Relaxed structures from a DFT study of the reaction F* + H* → HF(g) (recombinative desorption) at the two atoms of one dimer (Si-F and Ge-H) on otherwise clean Si(001)-2×1

They can include metastable forms, forms that only their symmetry keeps from distorting, and reference structures, such as a clean host or a free molecule. Many lattices were held, and may come from another functional. Learned potentials proposed many of the starting structures, and made any amorphous part.

A slab (1 F, 1 Ge, 33 H and 111 Si atoms), relaxed in r2SCAN+rVV10 with the first 64 atoms held:
146
Lattice="15.3748 0 0 0 15.3748 0 0 0 22.5" pbc="T T F"
H 1.922 0.789 6
H 5.766 0.789 6
H 9.609 0.789 6
H 13.453 0.789 6
H 1.922 3.055 6
H 5.766 3.055 6
H 9.609 3.055 6
H 13.453 3.055 6
H 1.922 4.633 6
H 5.766 4.633 6
H 9.609 4.633 6
H 13.453 4.633 6
H 1.922 6.899 6
H 5.766 6.899 6
H 9.609 6.899 6
H 13.453 6.899 6
H 1.922 8.476 6
H 5.766 8.476 6
H 9.609 8.476 6
H 13.453 8.476 6
H 1.922 10.742 6
H 5.766 10.742 6
H 9.609 10.742 6
H 13.453 10.742 6
H 1.922 12.32 6
H 5.766 12.32 6
H 9.609 12.32 6
H 13.453 12.32 6
H 1.922 14.586 6
H 5.766 14.586 6
H 9.609 14.586 6
H 13.453 14.586 6
Si 1.922 1.922 6.968
Si 5.766 1.922 6.968
Si 9.609 1.922 6.968
Si 13.453 1.922 6.968
Si 1.922 5.766 6.968
Si 5.766 5.766 6.968
Si 9.609 5.766 6.968
Si 13.453 5.766 6.968
Si 1.922 9.609 6.968
Si 5.766 9.609 6.968
Si 9.609 9.609 6.968
Si 13.453 9.609 6.968
Si 1.922 13.453 6.968
Si 5.766 13.453 6.968
Si 9.609 13.453 6.968
Si 13.453 13.453 6.968
Si 0 1.922 8.327
Si 3.844 1.922 8.327
Si 7.687 1.922 8.327
Si 11.531 1.922 8.327
Si 0 5.766 8.327
Si 3.844 5.766 8.327
Si 7.687 5.766 8.327
Si 11.531 5.766 8.327
Si 0 9.609 8.327
Si 3.844 9.609 8.327
Si 7.687 9.609 8.327
Si 11.531 9.609 8.327
Si 0 13.453 8.327
Si 3.844 13.453 8.327
Si 7.687 13.453 8.327
Si 11.531 13.453 8.327
Si 3.907 0 9.678
Si 7.674 0 9.684
Si 11.596 0 9.681
Si 15.358 0 9.688
Si 3.859 3.843 9.681
Si 7.63 3.844 9.684
Si 11.543 3.843 9.687
Si 15.313 3.841 9.678
Si 3.905 7.687 9.679
Si 7.662 7.687 9.677
Si 11.59 7.687 9.677
Si 15.358 7.687 9.685
Si 3.859 11.532 9.681
Si 7.629 11.53 9.684
Si 11.543 11.532 9.687
Si 15.313 11.534 9.678
Si 1.955 0.001 10.939
Si 9.644 0 10.939
Si 1.89 3.843 10.936
Si 1.953 7.688 10.939
Si 9.63 7.687 10.924
Si 1.89 11.532 10.936
Si 9.581 3.85 10.957
Si 9.581 11.524 10.956
Si 5.793 0 11.134
Si 13.478 0 11.145
Si 5.736 3.844 11.133
Si 13.427 3.834 11.132
Si 5.788 7.687 11.136
Si 13.475 7.688 11.135
Si 5.736 11.53 11.132
Si 13.427 11.541 11.132
Si 1.924 1.923 12.264
Si 9.608 1.918 12.273
Si 1.923 5.764 12.262
Si 9.579 5.783 12.262
Si 1.923 9.611 12.263
Si 9.579 9.591 12.262
Si 1.923 13.453 12.262
Si 9.608 13.456 12.272
Si 5.762 1.922 12.538
Si 5.767 5.761 12.539
Si 13.467 5.757 12.531
Si 5.767 9.613 12.539
Si 13.466 9.618 12.531
Si 5.762 13.453 12.538
Si 13.449 1.921 12.555
Si 13.449 13.454 12.556
Si 3.742 1.819 13.797
Si 11.421 1.798 13.817
Si 0.109 2.026 13.8
Si 7.782 2.019 13.797
Si 0.11 5.654 13.797
Si 7.793 5.701 13.787
Si 11.428 5.783 13.751
Si 3.742 5.87 13.792
Si 3.743 9.506 13.792
Si 11.427 9.593 13.751
Si 0.109 9.719 13.797
Si 7.793 9.672 13.787
Si 0.109 13.348 13.799
Si 7.783 13.354 13.796
Si 3.741 13.558 13.796
Si 11.42 13.577 13.817
Si 1.003 0 14.531
Si 8.664 -0.001 14.544
Si 2.858 3.846 14.533
Si 10.485 3.799 14.531
Si 0.991 7.687 14.524
Si 2.859 11.531 14.532
Si 10.484 11.577 14.531
Si 8.3 7.687 14.953
Ge 10.748 7.688 15.042
Si 8.27 3.854 15.224
Si 3.214 7.688 15.241
Si 8.27 11.519 15.224
Si 3.228 0.001 15.253
Si 10.89 0 15.279
Si 0.632 3.841 15.256
Si 0.633 11.533 15.254
F 7.722 7.687 16.458
H 11.337 7.688 16.46

A slab (1 F, 1 Ge, 33 H and 111 Si atoms), relaxed in r2SCAN+rVV10 with the first 64 atoms held:
146
Lattice="15.3748 0 0 0 15.3748 0 0 0 25" pbc="T T F"
H 1.922 0.789 6
H 5.766 0.789 6
H 9.609 0.789 6
H 13.453 0.789 6
H 1.922 3.055 6
H 5.766 3.055 6
H 9.609 3.055 6
H 13.453 3.055 6
H 1.922 4.633 6
H 5.766 4.633 6
H 9.609 4.633 6
H 13.453 4.633 6
H 1.922 6.899 6
H 5.766 6.899 6
H 9.609 6.899 6
H 13.453 6.899 6
H 1.922 8.476 6
H 5.766 8.476 6
H 9.609 8.476 6
H 13.453 8.476 6
H 1.922 10.742 6
H 5.766 10.742 6
H 9.609 10.742 6
H 13.453 10.742 6
H 1.922 12.32 6
H 5.766 12.32 6
H 9.609 12.32 6
H 13.453 12.32 6
H 1.922 14.586 6
H 5.766 14.586 6
H 9.609 14.586 6
H 13.453 14.586 6
Si 1.922 1.922 6.968
Si 5.766 1.922 6.968
Si 9.609 1.922 6.968
Si 13.453 1.922 6.968
Si 1.922 5.766 6.968
Si 5.766 5.766 6.968
Si 9.609 5.766 6.968
Si 13.453 5.766 6.968
Si 1.922 9.609 6.968
Si 5.766 9.609 6.968
Si 9.609 9.609 6.968
Si 13.453 9.609 6.968
Si 1.922 13.453 6.968
Si 5.766 13.453 6.968
Si 9.609 13.453 6.968
Si 13.453 13.453 6.968
Si 0 1.922 8.327
Si 3.844 1.922 8.327
Si 7.687 1.922 8.327
Si 11.531 1.922 8.327
Si 0 5.766 8.327
Si 3.844 5.766 8.327
Si 7.687 5.766 8.327
Si 11.531 5.766 8.327
Si 0 9.609 8.327
Si 3.844 9.609 8.327
Si 7.687 9.609 8.327
Si 11.531 9.609 8.327
Si 0 13.453 8.327
Si 3.844 13.453 8.327
Si 7.687 13.453 8.327
Si 11.531 13.453 8.327
Si 3.91 0 9.682
Si 7.673 0 9.685
Si 11.595 0 9.681
Si 15.36 0 9.684
Si 3.86 3.842 9.682
Si 7.626 3.844 9.683
Si 11.547 3.843 9.684
Si 15.311 3.842 9.679
Si 3.907 7.687 9.681
Si 7.669 7.687 9.682
Si 11.595 7.687 9.679
Si 15.357 7.687 9.683
Si 3.86 11.532 9.683
Si 7.626 11.53 9.683
Si 11.547 11.532 9.684
Si 15.311 11.532 9.679
Si 1.955 0 10.937
Si 9.643 0 10.941
Si 1.89 3.843 10.936
Si 9.581 3.849 10.944
Si 1.952 7.688 10.936
Si 9.638 7.688 10.933
Si 1.89 11.531 10.936
Si 9.581 11.525 10.945
Si 5.797 0 11.143
Si 13.482 0 11.139
Si 5.736 3.842 11.137
Si 13.426 3.841 11.134
Si 5.792 7.688 11.139
Si 13.479 7.688 11.137
Si 5.736 11.533 11.137
Si 13.426 11.534 11.134
Si 1.922 1.922 12.262
Si 9.609 1.923 12.268
Si 1.92 5.765 12.261
Si 9.605 5.774 12.265
Si 1.92 9.609 12.261
Si 9.605 9.601 12.266
Si 1.922 13.453 12.262
Si 9.609 13.451 12.267
Si 5.767 1.923 12.549
Si 13.453 1.921 12.546
Si 5.759 5.762 12.543
Si 13.451 5.762 12.539
Si 5.759 9.613 12.543
Si 13.451 9.613 12.539
Si 5.767 13.452 12.55
Si 13.453 13.454 12.547
Si 3.737 1.819 13.798
Si 11.427 1.81 13.804
Si 0.106 2.026 13.797
Si 7.794 2.028 13.805
Si 0.102 5.658 13.792
Si 7.791 5.657 13.781
Si 3.734 5.874 13.797
Si 11.427 5.852 13.79
Si 3.734 9.502 13.797
Si 11.428 9.523 13.792
Si 0.102 9.715 13.792
Si 7.79 9.716 13.782
Si 0.106 13.347 13.797
Si 7.794 13.345 13.805
Si 3.737 13.558 13.798
Si 11.427 13.565 13.803
Si 0.993 -0.001 14.532
Si 8.677 -0.001 14.54
Si 2.85 3.846 14.533
Si 10.534 3.835 14.518
Si 0.987 7.686 14.523
Si 2.85 11.53 14.533
Si 10.534 11.541 14.519
Si 8.581 7.686 14.612
Si 3.217 0.001 15.252
Si 10.903 0 15.258
Si 0.624 3.845 15.25
Si 8.317 3.852 15.25
Si 3.208 7.688 15.255
Ge 10.927 7.687 15.339
Si 0.624 11.528 15.25
Si 8.318 11.522 15.25
F 8.069 7.687 16.795
H 8.987 7.695 17.035

A slab (1 F, 1 Ge, 33 H and 111 Si atoms), relaxed in r2SCAN+rVV10 with the first 64 atoms held:
146
Lattice="15.3748 0 0 0 15.3748 0 0 0 25" pbc="T T F"
H 1.922 0.789 6
H 5.766 0.789 6
H 9.609 0.789 6
H 13.453 0.789 6
H 1.922 3.055 6
H 5.766 3.055 6
H 9.609 3.055 6
H 13.453 3.055 6
H 1.922 4.633 6
H 5.766 4.633 6
H 9.609 4.633 6
H 13.453 4.633 6
H 1.922 6.899 6
H 5.766 6.899 6
H 9.609 6.899 6
H 13.453 6.899 6
H 1.922 8.476 6
H 5.766 8.476 6
H 9.609 8.476 6
H 13.453 8.476 6
H 1.922 10.742 6
H 5.766 10.742 6
H 9.609 10.742 6
H 13.453 10.742 6
H 1.922 12.32 6
H 5.766 12.32 6
H 9.609 12.32 6
H 13.453 12.32 6
H 1.922 14.586 6
H 5.766 14.586 6
H 9.609 14.586 6
H 13.453 14.586 6
Si 1.922 1.922 6.968
Si 5.766 1.922 6.968
Si 9.609 1.922 6.968
Si 13.453 1.922 6.968
Si 1.922 5.766 6.968
Si 5.766 5.766 6.968
Si 9.609 5.766 6.968
Si 13.453 5.766 6.968
Si 1.922 9.609 6.968
Si 5.766 9.609 6.968
Si 9.609 9.609 6.968
Si 13.453 9.609 6.968
Si 1.922 13.453 6.968
Si 5.766 13.453 6.968
Si 9.609 13.453 6.968
Si 13.453 13.453 6.968
Si 0 1.922 8.327
Si 3.844 1.922 8.327
Si 7.687 1.922 8.327
Si 11.531 1.922 8.327
Si 0 5.766 8.327
Si 3.844 5.766 8.327
Si 7.687 5.766 8.327
Si 11.531 5.766 8.327
Si 0 9.609 8.327
Si 3.844 9.609 8.327
Si 7.687 9.609 8.327
Si 11.531 9.609 8.327
Si 0 13.453 8.327
Si 3.844 13.453 8.327
Si 7.687 13.453 8.327
Si 11.531 13.453 8.327
Si 3.909 0 9.68
Si 7.673 0 9.685
Si 11.596 0 9.68
Si 15.359 0 9.686
Si 3.862 3.843 9.683
Si 7.629 3.844 9.686
Si 11.542 3.843 9.687
Si 15.314 3.842 9.677
Si 3.907 7.687 9.68
Si 7.661 7.687 9.679
Si 11.589 7.687 9.677
Si 15.359 7.688 9.684
Si 3.862 11.532 9.683
Si 7.629 11.53 9.686
Si 11.542 11.532 9.686
Si 15.314 11.533 9.677
Si 1.955 0 10.938
Si 9.645 0 10.938
Si 1.892 3.843 10.935
Si 1.954 7.687 10.937
Si 9.631 7.687 10.925
Si 1.892 11.532 10.935
Si 9.58 3.851 10.957
Si 9.581 11.523 10.956
Si 5.794 0 11.139
Si 13.48 0 11.141
Si 5.737 3.843 11.138
Si 13.428 3.834 11.129
Si 5.788 7.687 11.141
Si 13.476 7.688 11.132
Si 5.738 11.532 11.138
Si 13.427 11.542 11.128
Si 1.922 1.923 12.263
Si 9.61 1.918 12.273
Si 1.924 5.764 12.261
Si 9.581 5.784 12.262
Si 1.924 9.61 12.261
Si 9.581 9.59 12.263
Si 1.922 13.452 12.262
Si 9.61 13.456 12.271
Si 5.763 1.921 12.547
Si 5.767 5.76 12.546
Si 13.469 5.756 12.527
Si 5.768 9.614 12.545
Si 13.468 9.619 12.526
Si 5.764 13.454 12.547
Si 13.453 1.921 12.55
Si 13.452 13.455 12.551
Si 11.433 5.784 13.749
Si 11.433 9.592 13.75
Si 3.737 1.818 13.799
Si 11.428 1.799 13.811
Si 0.108 2.026 13.799
Si 7.789 2.016 13.804
Si 0.11 5.654 13.795
Si 7.796 5.702 13.791
Si 3.739 5.87 13.794
Si 3.74 9.507 13.793
Si 0.108 9.719 13.793
Si 7.796 9.672 13.791
Si 0.108 13.349 13.797
Si 7.789 13.357 13.802
Si 3.737 13.56 13.798
Si 11.427 13.577 13.81
Si 0.995 -0.001 14.533
Si 8.68 -0.001 14.546
Si 2.851 3.846 14.535
Si 10.497 3.8 14.528
Si 0.987 7.687 14.522
Si 2.853 11.532 14.533
Si 10.495 11.576 14.528
Si 8.308 7.687 14.955
Ge 10.754 7.688 15.041
Si 8.287 3.855 15.225
Si 3.209 7.689 15.243
Si 8.285 11.52 15.224
Si 3.219 0.001 15.255
Si 10.909 0 15.276
Si 0.625 3.842 15.257
Si 0.627 11.532 15.251
F 7.735 7.687 16.461
H 11.335 7.687 16.462
